Relaxed surfaces of Mn3N (Cmmm)

Miller indices refer to the conventional cell with roughly a = 4.0 Å, b = 11.8 Å, c = 4.0 Å. A slab's termination, or an adsorbate's site, needn't be the most stable one. Unless it was free, the lattice is the bulk crystal's, which may come from another functional.

A (010) slab with C added as an adsorbate (1 C, 48 Mn and 16 N atoms, net moment 4 μB), relaxed in r2SCAN with the first 32 atoms held:
65
Lattice="0 8.1308 0 -7.8171 -4.0654 0 0 0 24.3846" pbc="T T F"
Mn -3.909 -2.033 5.939
Mn -5.863 0 5.947
N -3.909 0 5.906
Mn -1.954 0 5.947
N 0 0 5.906
Mn -3.909 2.033 5.939
Mn 0 2.033 5.939
Mn -5.863 4.065 5.947
N -3.909 4.065 5.906
Mn -1.954 4.065 5.947
N 0 4.065 5.906
Mn 0 6.098 5.939
Mn -5.863 -2.033 7.923
Mn -3.909 0 7.905
Mn 0 0 7.905
Mn -5.863 2.033 7.923
Mn -1.954 2.033 7.923
Mn -3.909 4.065 7.905
Mn 0 4.065 7.905
Mn -1.954 6.098 7.923
Mn -3.909 -2.033 9.867
Mn -5.863 0 9.88
N -3.909 0 9.874
Mn -1.954 0 9.88
N 0 0 9.874
Mn -3.909 2.033 9.867
Mn 0 2.033 9.867
Mn -5.863 4.065 9.88
N -3.909 4.065 9.874
Mn -1.954 4.065 9.88
N 0 4.065 9.874
Mn 0 6.098 9.867
Mn -5.863 -2.033 12.006
N -3.909 -2.032 12.009
Mn -3.911 0 12.018
Mn -5.863 2.033 12.006
N -3.909 2.032 12.009
Mn -1.954 2.036 12.008
N 0 2.032 12.009
Mn -7.815 4.065 12.018
Mn -3.902 4.065 12.014
Mn -0.006 4.065 12.014
Mn -1.954 6.095 12.008
N 0 6.099 12.009
Mn -1.954 0 13.943
Mn -7.81 -2.022 13.981
Mn -5.853 0 13.967
Mn -7.81 2.022 13.981
Mn -3.916 2.043 13.981
Mn -5.873 4.065 13.967
Mn -1.954 4.065 13.998
Mn -3.916 6.088 13.981
Mn -5.863 -2.033 15.933
Mn -5.863 2.033 15.933
N -7.794 -1.983 15.972
Mn -3.932 0 16.01
C -1.954 0 15.991
N -7.794 1.983 15.972
Mn -1.954 1.973 15.97
N -3.931 2.082 15.972
Mn -7.793 4.065 16.01
Mn -3.883 4.065 15.97
Mn -0.025 4.065 15.97
N -3.931 6.048 15.972
Mn -1.954 6.158 15.97

A (010) slab with O added as an adsorbate (48 Mn, 16 N and 1 O atoms, net moment 4.8 μB), relaxed in r2SCAN with the first 32 atoms held:
65
Lattice="0 8.1308 0 -7.8171 -4.0654 0 0 0 24.3846" pbc="T T F"
Mn -3.909 -2.033 5.939
Mn -5.863 0 5.947
N -3.909 0 5.906
Mn -1.954 0 5.947
N 0 0 5.906
Mn -3.909 2.033 5.939
Mn 0 2.033 5.939
Mn -5.863 4.065 5.947
N -3.909 4.065 5.906
Mn -1.954 4.065 5.947
N 0 4.065 5.906
Mn 0 6.098 5.939
Mn -5.863 -2.033 7.923
Mn -3.909 0 7.905
Mn 0 0 7.905
Mn -5.863 2.033 7.923
Mn -1.954 2.033 7.923
Mn -3.909 4.065 7.905
Mn 0 4.065 7.905
Mn -1.954 6.098 7.923
Mn -3.909 -2.033 9.867
Mn -5.863 0 9.88
N -3.909 0 9.874
Mn -1.954 0 9.88
N 0 0 9.874
Mn -3.909 2.033 9.867
Mn 0 2.033 9.867
Mn -5.863 4.065 9.88
N -3.909 4.065 9.874
Mn -1.954 4.065 9.88
N 0 4.065 9.874
Mn 0 6.098 9.867
Mn -5.863 -2.033 12
Mn -3.895 0 12.023
Mn -0.014 0 12.023
Mn -5.863 2.032 12
N -3.907 2.034 12.005
Mn -1.954 2.035 12.002
N -0.001 2.034 12.005
Mn -3.906 4.065 12.014
Mn -0.002 4.065 12.014
N -3.907 6.096 12.005
Mn -1.954 6.095 12.002
N -0.001 6.096 12.005
Mn -5.856 -0.001 13.944
Mn -5.869 4.064 13.944
Mn -7.803 -2.02 13.973
Mn -1.954 -0.001 13.969
Mn -7.803 2.018 13.973
Mn -3.923 2.046 13.973
Mn -1.954 4.064 13.957
Mn -3.923 6.083 13.973
Mn -5.863 -2.034 15.919
Mn -7.776 -0.001 15.936
Mn -5.863 2.032 15.919
Mn -3.95 4.064 15.936
N -7.793 -1.978 15.967
Mn -3.992 -0.001 15.999
N -7.793 1.975 15.967
N -3.933 2.088 15.967
Mn -7.733 4.064 15.999
N -3.933 6.041 15.967
O -1.954 -0.001 16.111
Mn -1.954 2.084 16.053
Mn -1.954 6.044 16.053

A (010) slab (48 Mn and 16 N atoms, net moment 3.9 μB), relaxed in r2SCAN with the first 32 atoms held:
64
Lattice="0 8.1308 0 -7.8171 -4.0654 0 0 0 24.3846" pbc="T T F"
Mn -3.909 -2.033 5.939
Mn -5.863 0 5.947
N -3.909 0 5.906
Mn -1.954 0 5.947
N 0 0 5.906
Mn -3.909 2.033 5.939
Mn 0 2.033 5.939
Mn -5.863 4.065 5.947
N -3.909 4.065 5.906
Mn -1.954 4.065 5.947
N 0 4.065 5.906
Mn 0 6.098 5.939
Mn -5.863 -2.033 7.923
Mn -3.909 0 7.905
Mn 0 0 7.905
Mn -5.863 2.033 7.923
Mn -1.954 2.033 7.923
Mn -3.909 4.065 7.905
Mn 0 4.065 7.905
Mn -1.954 6.098 7.923
Mn -3.909 -2.033 9.867
Mn -5.863 0 9.88
N -3.909 0 9.874
Mn -1.954 0 9.88
N 0 0 9.874
Mn -3.909 2.033 9.867
Mn 0 2.033 9.867
Mn -5.863 4.065 9.88
N -3.909 4.065 9.874
Mn -1.954 4.065 9.88
N 0 4.065 9.874
Mn 0 6.098 9.867
Mn -5.863 -2.033 12.009
Mn -3.906 0 12.021
Mn -0.003 0 12.021
Mn -5.863 2.032 12.009
N -3.908 2.033 12.018
Mn -1.954 2.032 12.011
N 0 2.033 12.018
Mn -3.906 4.065 12.023
Mn -0.002 4.065 12.023
N -3.908 6.097 12.018
Mn -1.954 6.097 12.011
N 0 6.097 12.018
Mn -5.865 -0.001 13.968
Mn -1.954 -0.001 13.972
Mn -3.907 2.032 13.987
Mn -0.001 2.032 13.987
Mn -5.861 4.064 13.968
Mn -1.954 4.064 13.97
Mn -3.907 6.097 13.987
Mn -0.001 6.097 13.987
Mn -5.863 -2.034 15.945
Mn -5.863 2.032 15.945
Mn -1.954 2.035 15.942
Mn -3.909 4.064 15.945
Mn 0 4.064 15.945
Mn -1.954 6.093 15.942
Mn -3.908 -0.001 15.96
Mn -0.001 -0.001 15.96
N -3.909 2.033 15.987
N 0.001 2.033 15.987
N -3.909 6.096 15.987
N 0.001 6.096 15.987
